Relaxed structures: R-3m PdCoO2(01-12) on F-43m ScNiSb(110)

3 cells of PdCoO2(01-12) on 2 of ScNiSb(110), with [01-1-1] along [001]; the film is strained by +1.5% and −1.1% in the plane and +0.0% along its normal. The learned potential PET-MAD placed the film on the substrate, for up to three pairs of terminations. DFT then relaxed up to 6 Å on each side of the interface, with the rest of the substrate held and the rest of the film rigid, and the same atoms of each slab alone.

The interface (15 Co, 22 Ni, 30 O, 15 Pd, 22 Sb and 22 Sc atoms), relaxed in r2SCAN+rVV10:
126
Lattice="0 6.0657 0 -8.5783 0 0 0 0 48" pbc="T T F"
Sb -4.289 3.015 7.125
Sb 0 3.015 7.125
Sc -4.288 6.031 7.328
Sc 0.001 6.031 7.328
Ni -6.434 4.454 7.427
Ni -2.145 4.454 7.427
Sb -6.434 0.01 9.407
Sb -2.145 0.01 9.407
Ni -4.289 1.508 9.422
Ni 0 1.508 9.422
Sc -6.431 3.027 9.378
Sc -2.142 3.027 9.378
Sc -8.576 0.001 11.542
Sc -4.287 0.001 11.542
Sb -4.29 3.034 11.54
Sb -0.001 3.034 11.54
Ni -6.434 4.547 11.543
Ni -2.145 4.547 11.543
Sb -6.434 0 13.668
Sb -2.145 0 13.668
Ni -4.289 1.516 13.668
Ni 0 1.516 13.668
Sc -6.434 3.033 13.668
Sc -2.145 3.033 13.668
Sc -4.289 0 15.813
Sc 0 0 15.813
Sb -4.289 3.033 15.813
Sb 0 3.033 15.813
Ni -6.434 4.549 15.813
Ni -2.145 4.549 15.813
Sb -6.434 0 17.957
Sb -2.145 0 17.957
Ni -4.289 1.516 17.957
Ni 0 1.516 17.957
Sc -6.434 3.033 17.957
Sc -2.145 3.033 17.957
Sc -4.289 0 20.102
Sc 0 0 20.102
Sb -4.289 3.033 20.102
Sb 0 3.033 20.102
Ni -6.434 4.549 20.102
Ni -2.145 4.549 20.102
Sb -6.434 0 22.247
Sb -2.145 0 22.247
Ni -4.289 1.516 22.247
Ni 0 1.516 22.247
Sc -6.434 3.033 22.247
Sc -2.145 3.033 22.247
Ni -2.146 4.533 24.332
Sb -8.555 3.014 24.379
Sb -4.315 3.014 24.379
Ni -6.435 4.539 24.426
Sc -8.54 6.047 24.403
Sc -4.329 6.047 24.403
Sc -2.147 2.969 26.423
Sb -2.147 6.044 26.423
Ni -8.573 1.472 26.535
Ni -4.299 1.472 26.535
Sc -6.436 2.966 26.594
Sb -6.436 6 26.702
Ni -2.148 4.426 28.357
Sb -4.215 3.126 28.596
Sb -0.081 3.125 28.595
Sc -0.35 0.145 28.849
Ni -6.438 4.313 28.792
Sc -3.945 0.147 28.851
O -2.15 0.765 30.082
O -7.826 0.731 30.409
O -5.054 0.732 30.408
Co -3.602 1.898 30.852
Co -0.7 1.898 30.852
Pd -2.151 4.927 30.904
Co -6.44 1.866 30.958
Pd -7.855 4.885 31.059
Pd -5.025 4.886 31.058
O -2.151 2.975 31.438
O -7.87 2.942 31.531
O -5.011 2.943 31.531
O -6.44 1.302 32.768
O -3.56 1.304 32.755
O -0.743 1.304 32.755
Co -7.882 2.411 33.313
Co -5 2.411 33.313
Co -2.151 2.43 33.279
Pd -6.441 5.466 33.341
Pd -3.568 5.474 33.329
Pd -0.735 5.474 33.329
O -3.582 3.544 33.842
O -0.721 3.544 33.842
O -6.441 3.534 33.85
O -7.872 1.909 35.132
O -5.01 1.91 35.132
O -2.152 1.914 35.112
Co -6.441 3.033 35.658
Co -3.581 3.033 35.658
Co -0.722 3.033 35.658
Pd -7.87 6.065 35.658
Pd -5.011 6.065 35.658
Pd -2.152 6.065 35.658
O -7.869 4.149 36.189
O -5.01 4.149 36.189
O -2.15 4.149 36.189
O -6.44 2.536 37.476
O -3.58 2.536 37.476
O -0.721 2.536 37.476
Pd -6.439 0.62 37.99
Pd -3.58 0.62 37.99
Pd -0.721 0.62 37.99
Co -7.87 3.651 38.018
Co -5.011 3.651 38.018
Co -2.151 3.651 38.018
O -6.44 4.768 38.527
O -3.581 4.768 38.527
O -0.721 4.768 38.527
O -7.869 3.187 39.871
O -5.009 3.187 39.871
O -2.15 3.187 39.871
Pd -7.868 1.217 40.29
Pd -5.009 1.217 40.29
Pd -2.149 1.217 40.29
Co -6.44 4.387 40.327
Co -3.58 4.387 40.327
Co -0.721 4.387 40.327
O -7.87 5.41 40.874
O -5.011 5.41 40.874
O -2.152 5.41 40.874

The strained slab of R-3m PdCoO2(01-12) alone (15 Co, 30 O and 15 Pd atoms), relaxed in r2SCAN+rVV10:
60
Lattice="0 6.0657 0 -8.5783 0 0 0 0 24" pbc="T T F"
O -7.874 0.601 6.788
O -5.015 0.601 6.788
O -2.155 0.601 6.787
Co -6.444 1.633 7.331
Co -3.585 1.633 7.331
Co -0.726 1.633 7.331
Pd -7.874 4.79 7.356
Pd -5.015 4.79 7.356
Pd -2.155 4.791 7.356
O -7.874 2.828 7.804
O -5.015 2.828 7.804
O -2.155 2.828 7.804
O -6.444 1.242 9.132
O -3.585 1.242 9.132
O -0.726 1.242 9.132
Co -7.874 2.365 9.639
Co -5.015 2.365 9.639
Co -2.155 2.365 9.639
Pd -6.445 5.397 9.664
Pd -3.585 5.397 9.664
Pd -0.726 5.397 9.664
O -6.445 3.485 10.18
O -3.585 3.485 10.18
O -0.726 3.485 10.18
O -7.875 1.869 11.47
O -5.015 1.869 11.47
O -2.156 1.869 11.47
Co -6.445 2.988 12
Co -3.585 2.988 12
Co -0.726 2.988 12
Pd -7.875 6.02 12.001
Pd -5.015 6.02 12.001
Pd -2.156 6.02 12.001
O -7.873 4.104 12.531
O -5.014 4.104 12.531
O -2.155 4.104 12.531
O -6.444 2.491 13.819
O -3.585 2.491 13.819
O -0.725 2.491 13.819
Pd -6.444 0.575 14.332
Pd -3.584 0.575 14.332
Pd -0.725 0.575 14.332
Co -7.875 3.607 14.36
Co -5.015 3.607 14.36
Co -2.156 3.607 14.36
O -6.444 4.723 14.87
O -3.585 4.723 14.87
O -0.725 4.723 14.87
O -7.873 3.142 16.213
O -5.013 3.142 16.213
O -2.154 3.142 16.213
Pd -7.872 1.172 16.633
Pd -5.013 1.172 16.633
Pd -2.154 1.172 16.633
Co -6.444 4.342 16.669
Co -3.585 4.342 16.669
Co -0.725 4.342 16.669
O -7.875 5.365 17.216
O -5.015 5.365 17.216
O -2.156 5.365 17.216
